Relaxed structures from a DFT study of interstitial O near the interface of amorphous Al2O3 on amorphous InGaZnO4

They can include metastable forms and reference structures, such as a clean host or a free molecule. Learned potentials proposed many of the starting structures, and made any amorphous part.

A periodic cell (Al104Ga40In40O317Zn40, charge -2), relaxed in HSE06:
541
Lattice="11 11 0 -11 11 0 0 0 25.6374" pbc="T T T"
O 7.571 9.447 0.198
O -3.424 9.461 0.228
O 0.265 9.899 0.237
O 0.264 20.897 0.204
Ga -2.694 3.76 0.305
Ga -2.695 14.75 0.312
In 2.564 3.939 0.485
In 2.581 14.931 0.484
O -5.314 7.187 0.624
O 5.692 7.168 0.649
Zn -4.088 11.228 0.67
Zn 6.919 11.214 0.653
Zn -7.438 11.545 0.682
Zn 3.552 11.517 0.677
In -1.597 20.054 1.027
O -2.041 5.343 1.062
In -0.056 6.128 1.146
In -7.431 7.513 1.06
In 3.555 7.491 1.078
O 1.379 7.703 1.086
In -1.592 9.059 1.065
Ga -5.329 16.281 1.099
O -2.039 16.333 1.083
Ga 5.669 16.296 1.059
O 1.384 18.7 1.102
O -5.15 14.218 1.185
O 5.824 14.211 1.16
In -0.051 17.117 1.156
O 3.82 5.375 1.292
O 3.817 16.394 1.253
O -1.902 2.674 1.583
Zn 0.007 2.865 1.648
O -7.656 9.793 1.567
O 3.332 9.776 1.58
O -7.912 13.205 1.632
O 3.051 13.192 1.633
O -1.89 13.684 1.597
Zn 0.015 13.861 1.627
O 0.394 0.932 1.698
O 0.394 11.933 1.738
Zn -9.535 9.643 1.802
Zn 1.454 9.603 1.847
O 0.946 4.473 2.118
O 0.923 15.462 2.185
O -5.211 11.295 2.315
O 5.777 11.276 2.283
O 8.792 10.547 2.431
O -1.319 7.517 2.521
O -2.179 10.549 2.487
O -1.337 18.523 2.507
Ga -5.178 13.116 2.6
Ga 5.788 13.089 2.555
O -4.665 5.55 2.837
Zn -2.597 5.813 2.938
O -4.655 16.532 2.889
Zn -2.577 16.795 2.941
Ga 10.36 11.259 3.045
O -6.724 7.693 3.068
O 4.259 7.651 3.087
Ga -0.607 11.245 3.111
Ga -8.16 13.012 3.433
Ga 2.839 12.997 3.437
Zn -2.161 2.826 3.501
O 0.428 9.682 3.529
In 4.253 9.839 3.47
In -6.724 9.87 3.456
Zn -2.107 13.836 3.514
O 0.415 20.709 3.466
O 1.141 6.705 3.613
O 1.07 17.699 3.697
O -3.781 13.024 3.779
O 7.149 13.01 3.793
Ga 1.366 4.822 3.921
O 4.591 13.642 3.878
O -6.403 13.66 3.905
Ga -0.243 18.966 3.936
Ga -0.205 7.895 3.97
Zn 5.005 15.644 3.992
Ga 1.352 15.859 3.976
In -3.623 10.915 4.134
In 7.371 10.891 4.109
O -8.076 11.333 4.114
O 2.886 11.318 4.105
Zn -6.075 15.676 4.062
O 1.52 2.923 4.219
O -1.796 4.54 4.186
O -1.681 15.543 4.244
In -5.011 7.307 4.286
In 6.001 7.302 4.276
O 6.049 9.35 4.324
Zn 2.883 18.102 4.282
O -0.919 1.417 4.417
Zn 2.883 7.097 4.359
O -4.959 9.367 4.374
O 1.636 13.994 4.361
O -0.856 12.423 4.499
O 3.214 16.163 4.566
O 3.16 5.152 4.724
O -3.147 6.838 4.972
Zn -9.395 10.204 5.024
O -3.107 17.889 4.983
O -8.054 8.827 5.118
Zn 1.64 10.14 5.09
O 3.048 8.838 5.16
O -2.262 10.067 5.505
O 8.747 10.073 5.465
Ga 5.691 13.375 5.516
O -4.846 15.202 5.548
O 6.169 15.17 5.532
O 0.658 4.866 5.645
Ga -5.423 13.429 5.587
Zn 0.097 2.962 5.667
Zn 0.161 13.925 5.692
O -0.384 19.108 5.724
O -0.383 7.978 5.755
O 6.514 11.816 5.922
O -4.56 11.868 5.886
O 0.862 15.916 5.899
In -2.725 16.004 5.938
In -2.736 4.877 5.971
O -5.986 6.855 6.126
O 5.07 6.856 6.137
In 9.7 11.614 6.422
In 2.803 15.04 6.39
In -2.388 8.178 6.485
In -1.175 11.49 6.504
In -2.361 19.251 6.538
O 4.137 13.332 6.596
O -1.573 2.714 6.736
In 2.548 4.295 6.691
O -10.226 10.784 6.689
O -6.962 13.472 6.668
Zn 0.271 17.558 6.726
Zn 0.181 6.361 6.834
O 0.845 10.711 6.772
In -7.154 8.34 6.93
In 3.919 8.315 7.02
O -1.236 13.572 7.04
Zn -8.318 12.035 7.125
O 1.389 2.564 7.241
Zn 2.777 11.95 7.222
O 1.504 13.552 7.215
O -6.904 10.451 7.276
Zn -5.319 16.383 7.33
Zn -5.363 5.438 7.397
O -1.744 6.315 7.362
O 4.168 10.394 7.412
O -1.631 17.34 7.365
O 1.856 7.812 7.602
In -4.621 10.824 7.638
O 1.702 18.74 7.62
In 6.364 10.881 7.734
O -3.526 15.391 7.737
O -3.627 4.462 7.84
O -3.959 8.821 7.764
O 7.085 8.879 7.8
Ga 0.813 20.371 7.898
O 3.995 15.526 8.014
Ga 0.937 9.341 8.067
O -2.537 11.399 8.131
O 4.069 4.582 8.179
O 1.212 5.216 8.178
O 8.483 11.478 8.151
In -2.875 13.542 8.491
In 8.168 13.617 8.5
O -4.883 12.867 8.584
Ga -6.543 13.724 8.58
Ga 4.446 13.772 8.591
O -0.776 9.099 8.746
O 6.124 12.946 8.657
O -0.855 20.138 8.665
In 0.242 14.084 8.816
In 0.484 3.383 9.013
Zn -2.497 5.565 9.03
O -6.844 8.385 9.019
Zn -2.524 16.547 9.003
O 4.322 8.279 9.136
O -7.654 12.216 9.144
O 6.064 6.091 9.22
Zn 1.984 6.699 9.214
Ga -7.14 10.284 9.165
O 3.378 12.29 9.155
O -5.112 6.181 9.294
O -9.058 9.866 9.333
Ga 3.903 10.134 9.312
O 2.039 9.94 9.421
O -0.042 1.367 9.597
O -1.502 3.879 9.637
In 6.386 8.14 9.633
In -4.726 8.202 9.629
O -0.042 12.189 9.612
O -1.575 14.843 9.63
Zn 2.238 18.65 9.589
O -5.303 10.4 9.745
O 5.711 10.44 9.852
In -1.585 10.931 9.976
In 9.455 11.034 9.979
O 1.65 14.965 10.039
Zn -9.374 11.644 10.098
Zn 1.711 11.669 10.127
Ga -0.998 18.982 10.147
Ga 4.717 5.255 10.181
O -2.715 7.122 10.243
Ga -1.036 7.93 10.199
O -2.648 18.125 10.218
O -6.309 14.386 10.374
O 4.518 14.506 10.417
Ga 4.684 16.356 10.387
O 0.482 17.979 10.426
O 0.375 6.845 10.48
Zn -4.818 12.244 10.538
O -2.884 12.513 10.547
O 1.913 3.741 10.563
Zn 6.16 12.309 10.557
O 8.115 12.564 10.586
O 3.148 6.28 10.737
O 3.206 17.483 10.777
Ga 2.855 14.09 11.214
O -1.217 20.456 11.308
O -1.252 9.402 11.355
Ga -7.73 13.74 11.465
In 1.136 16.359 11.638
In -1.802 2.921 11.716
In 1.165 5.343 11.673
In -1.835 13.895 11.702
Ga 4.199 7.546 11.812
O -8.769 12.247 11.783
O 2.176 12.483 11.766
O 5.428 5.963 11.865
O -5.128 8.527 11.941
O 5.909 8.491 11.935
O 3.412 9.349 11.855
O -7.647 9.377 11.901
Zn -3.472 17.309 11.938
Zn -3.503 6.307 11.965
Ga -6.799 7.566 12.001
O -5.58 5.98 12.061
O -5.82 12.265 12.148
O 5.279 12.228 12.245
O -0.052 14.667 12.277
O -0.212 3.955 12.384
O -2.976 4.535 12.381
Zn 5.066 10.33 12.364
Zn -6.05 10.398 12.42
O -2.827 15.599 12.406
O 2.802 15.33 12.548
O -0.843 1.189 12.782
O -0.938 12.132 12.806
Ga 0.979 1.246 13.1
Ga -1.212 8.943 13.135
Ga 0.902 12.269 13.067
O -7.15 14.378 13.056
Ga -1.207 19.951 13.089
O -2.723 7.78 13.231
O -2.697 18.789 13.171
Ga 2.283 9.111 13.291
Zn 4.338 5.188 13.394
O 0.568 8.21 13.396
Ga -8.742 9.117 13.38
Zn 4.347 15.931 13.45
O 3.396 7.22 13.456
O 3.259 18.372 13.546
O 0.521 19.266 13.461
Ga -5.473 13.437 13.591
Ga 6.688 8.434 13.742
Ga -4.348 8.472 13.74
Ga 5.943 13.048 13.703
O -3.471 13.296 13.668
O 0.474 16.616 13.673
O 1.057 5.509 13.776
O 7.794 13.222 13.81
O 1.505 10.722 13.89
O -4.811 10.211 14.045
O -9.534 10.728 13.995
O 5.847 14.843 14.044
Al -3.268 4.088 14.059
O 6.275 10.188 14.068
Al 0.064 14.959 14.072
Al -3.195 15.1 14.059
Al 0.087 4.046 14.154
O -5.028 15.214 14.225
O 1.051 2.579 14.32
O 1.026 13.51 14.357
O -1.501 9.976 14.602
O 9.489 9.966 14.569
Al 0.745 6.968 14.668
In -1.894 12.176 14.694
Al 0.594 17.97 14.696
In 9.31 12.086 14.768
O -1.559 14.607 14.847
O -1.565 3.925 14.864
O -3.555 5.6 15.044
O 3.123 9.193 15.026
O -3.33 16.614 15.09
O -5.245 7.643 15.231
O 5.77 7.562 15.177
O -7.923 9.236 15.158
Al 3.727 7.493 15.318
O -5.783 12.574 15.297
O 4.134 5.699 15.428
Al -7.382 7.515 15.35
O 5.343 12.448 15.386
O 4.129 16.72 15.377
O -0.779 7.202 15.514
Al 1.97 10.415 15.629
Al -4.908 11.047 15.586
Al -5.094 16.476 15.627
Al -9.085 10.44 15.72
Al 6.217 10.925 15.668
O 1.956 17.758 15.749
O -0.803 18.276 15.704
O 2.026 6.848 15.823
O 3.087 14.406 15.85
O 3.041 3.426 15.944
Al -5.175 5.728 15.853
Al -2.345 6.486 16.023
Al -1.13 8.961 16.009
Al -1.197 20.016 16.038
Al 1.399 2.546 16.099
O 0.645 4.294 16.124
Al 2.476 5.087 16.108
Al 1.417 13.507 16.1
O 0.666 15.26 16.083
Al 2.451 16.044 16.102
O 7.849 11.328 16.221
O -3.263 11.418 16.159
Al -2.363 17.543 16.225
O -8.787 12.013 16.347
O 2.266 11.978 16.296
O -0.486 1.912 16.405
O -2.756 8.242 16.372
O 8.175 8.319 16.403
O 0.507 9.607 16.358
Al 4.619 13.771 16.41
O 0.417 20.704 16.434
Al -6.433 13.78 16.472
O -0.417 12.862 16.553
Al -1.192 3.595 16.675
Al -1.147 14.545 16.701
O 5.547 9.739 16.769
O -5.474 9.818 16.76
O -5.239 15.074 16.846
O 5.749 15.126 16.794
Al 6.475 8.161 16.909
Al -4.459 8.28 16.894
O -2.082 5.169 17.208
O 8.073 13.822 17.248
O -7.055 7.686 17.297
O 4.039 7.678 17.307
O -2.888 13.829 17.282
O -1.988 16.122 17.256
O -4.213 17.354 17.339
O -4.353 6.433 17.368
Al -3.716 4.337 17.627
Al -3.69 15.355 17.637
O 2.756 10.143 17.666
O -8.293 10.171 17.717
Al -6.807 9.339 17.821
Al -3.107 12.166 17.762
Al 7.912 12.16 17.773
O 2.509 5.238 17.883
Al 4.232 9.324 17.857
O 4.325 12.927 17.918
O 2.517 16.218 17.87
O -6.721 12.906 17.957
O 1.509 2.593 18.096
Al 1.008 9.568 18.075
Al 2.66 12.047 18.129
O 1.59 13.577 18.061
Al 0.961 20.592 18.134
Al -8.393 12.061 18.176
Al 2.772 6.9 18.318
Al 2.728 17.885 18.34
O -0.701 3.526 18.51
O -0.625 14.509 18.533
Al 1.138 4.335 18.635
O 1.402 7.948 18.591
O -0.782 9.091 18.573
O 6.503 11.524 18.643
Al -0.095 12.765 18.564
O 1.37 18.95 18.577
Al -0.114 1.823 18.711
O -4.259 8.542 18.682
O 6.692 8.465 18.71
O -4.507 11.555 18.657
O -1.674 11.786 18.719
Al 1.169 15.288 18.665
O -0.791 20.108 18.656
O 0.896 11.193 18.811
O 9.331 11.836 18.769
O 0.093 5.764 18.887
O -10.136 11.229 18.869
O 0.155 16.746 18.967
Al -3.802 6.825 19.125
Al -3.782 17.774 19.148
Al -1.562 5.072 19.221
Al -1.512 16.038 19.215
O -3.534 4.753 19.333
Al -0.3 7.449 19.289
O -2.041 17.832 19.316
Al -0.297 18.441 19.306
O -2.069 6.858 19.351
O -3.521 15.744 19.356
Al -5.885 12.511 19.49
Al 5.136 12.509 19.463
O -6.454 9.361 19.618
O 4.554 9.362 19.641
Al -1.515 10.3 19.645
Al 9.489 10.333 19.687
Al -4.62 9.988 19.783
Al 6.386 9.957 19.789
O 3.49 6.746 19.936
O -7.682 11.892 19.921
O 3.363 11.882 19.866
O 3.463 17.743 19.948
O 1.87 4.267 20.345
O -5.046 6.406 20.332
O 5.969 6.388 20.362
O 0.468 12.905 20.42
O 5.995 13.809 20.446
O 1.906 15.223 20.357
O 0.444 1.936 20.491
O -3.004 10.178 20.499
O 7.994 10.162 20.505
O -5.016 13.805 20.466
Al -6.156 7.776 20.727
Al 4.861 7.766 20.734
Al 0.972 11.201 20.704
Al -10.024 11.217 20.753
Al -4.833 15.625 20.791
Al 6.161 15.638 20.778
O -1.23 4.716 20.944
O -8.954 9.756 20.854
O 2.072 9.768 20.855
Al 3.761 10.48 20.94
O -5.434 11.356 20.882
O 5.583 11.361 20.876
Al 2.96 5.491 21.046
O 0.109 7.482 21.013
Al -7.257 10.459 20.95
O -1.233 15.704 20.953
O 0.092 18.485 21.035
O -0.556 10.377 21.078
O 10.427 10.425 21.125
Al 2.958 16.473 21.055
O -4.8 8.792 21.436
Al 1.314 3.029 21.486
O 6.205 8.787 21.454
Al 1.303 13.979 21.47
O 4.376 4.577 21.636
O 4.387 15.574 21.633
Al 0.061 5.787 21.813
Al 1.669 8.18 21.771
Al -4.401 12.666 21.822
Al 6.6 12.668 21.811
Al 0.058 16.774 21.806
Al 1.654 19.173 21.778
O 3.622 8.24 22
O -7.384 8.267 21.995
O 1.834 6.293 22.144
Al -3.411 9.622 22.121
Al 7.593 9.619 22.135
O 1.829 17.281 22.143
O 8.261 13.35 22.246
O -3.813 4.865 22.297
O -2.737 13.341 22.256
O -3.812 15.847 22.313
Al -2.128 4.212 22.391
Al -2.127 15.196 22.398
O 0.997 11.479 22.523
O 2.699 13.444 22.496
O -8.306 13.47 22.511
O 0.443 4 22.636
O -9.986 11.466 22.56
O 0.448 14.965 22.632
O 3.868 10.932 22.745
O -7.133 10.939 22.755
Al -0.392 10.247 22.863
Al -6.848 14.377 22.919
Al 4.148 14.361 22.904
Al -0.393 21.246 22.894
O -1.946 9.079 22.974
O 9.055 9.069 22.992
O -4.011 11.105 22.996
O 6.991 11.102 23
O -1.223 5.947 23.078
O -5.39 13.396 23.13
O 5.613 13.397 23.117
O -1.213 16.928 23.087
O 0.767 8.867 23.269
Al 2.467 11.844 23.303
Al -8.519 11.866 23.319
O 0.762 19.856 23.275
O 5.036 6.443 23.604
O -5.969 6.458 23.574
Al -6.85 7.923 23.622
Al 4.145 7.904 23.628
Al -4.427 5.761 23.707
Al -5.647 10.842 23.725
Al 5.351 10.825 23.721
Al -4.423 16.743 23.721
Al -1.727 7.468 23.753
Al -1.723 18.451 23.754
Al -2.296 12.722 23.873
Al 8.699 12.734 23.865
O -1.686 3.546 24.191
O -3.425 7.168 24.179
O -5.632 9.135 24.233
O 5.364 9.119 24.235
O -1.006 11.524 24.174
O 9.988 11.536 24.178
O -1.681 14.535 24.202
O -3.418 18.146 24.19
Al 0.1 3.929 24.326
Al 0.105 14.904 24.323
O -6.935 14.479 24.683
O 4.058 14.469 24.668
O 2.83 19.045 24.749
O 2.831 8.041 24.755
Al 1.041 8.392 25.003
O -8.845 11.532 24.971
O 2.146 11.51 24.959
Al 5.712 13.636 25.013
Al -5.28 13.651 25.029
Al 1.041 19.383 25.003
O -4.317 4.61 25.093
O -4.311 15.592 25.104
O 0.993 5.142 25.194
O -0.743 7.669 25.212
Al -4.445 8.221 25.187
Al 6.545 8.195 25.188
O -5.8 11.813 25.211
O 5.188 11.804 25.201
O -3.493 12.951 25.181
O 7.497 12.955 25.168
O 0.99 16.109 25.221
O -0.733 18.645 25.214
O 0.585 2.567 25.322
O 0.585 13.545 25.329
Al 0.441 0.738 25.484
Al 0.442 11.719 25.505
